Relaxed crystal structures

CsPt2Se3 (R-3m), relaxed in r2SCAN:
{"group": "R-3m", "cell": {"a": 7.447, "c": 21.658}, "sites": [["Cs", "6c", 0, 0, 0.1999], ["Pt", "3a", 0, 0, 0], ["Pt", "9e", 0.5, 0, 0], ["Se", "18h", 0.1624, 0.8376, 0.6094]]}

TlPt2Se3 (P-3m1), relaxed in r2SCAN:
{"group": "P-3m1", "cell": {"a": 7.465, "c": 6.019}, "sites": [["Tl", "2d", "1/3", "2/3", 0.3448], ["Pt", "1a", 0, 0, 0], ["Pt", "3e", 0.5, 0, 0], ["Se", "6i", 0.1695, 0.8305, 0.7916]]}

K2Pt3SnSe6 (P-3m1), relaxed in r2SCAN:
{"group": "P-3m1", "cell": {"a": 7.576, "c": 6.586}, "sites": [["K", "2d", "1/3", "2/3", 0.3839], ["Pt", "3e", 0.5, 0, 0], ["Sn", "1a", 0, 0, 0], ["Se", "6i", 0.1805, 0.8195, 0.803]]}

NaPt2Se3 (P63mc), relaxed in r2SCAN:
{"group": "P6_3mc", "cell": {"a": 7.418, "c": 11.555}, "sites": [["Na", "2a", 0, 0, 0], ["Na", "2b", "1/3", "2/3", 0.1216], ["Pt", "2b", "1/3", "2/3", 0.8066], ["Pt", "6c", 0.1659, 0.8341, 0.314], ["Se", "6c", 0.16, 0.84, 0.7034], ["Se", "6c", 0.4988, 0.5012, 0.4194]]}

RbPt2Se3 (R-3m), relaxed in r2SCAN:
{"group": "R-3m", "cell": {"a": 7.433, "c": 20.436}, "sites": [["Rb", "6c", 0, 0, 0.2], ["Pt", "3a", 0, 0, 0], ["Pt", "9e", 0.5, 0, 0], ["Se", "18h", 0.1626, 0.8374, 0.6057]]}
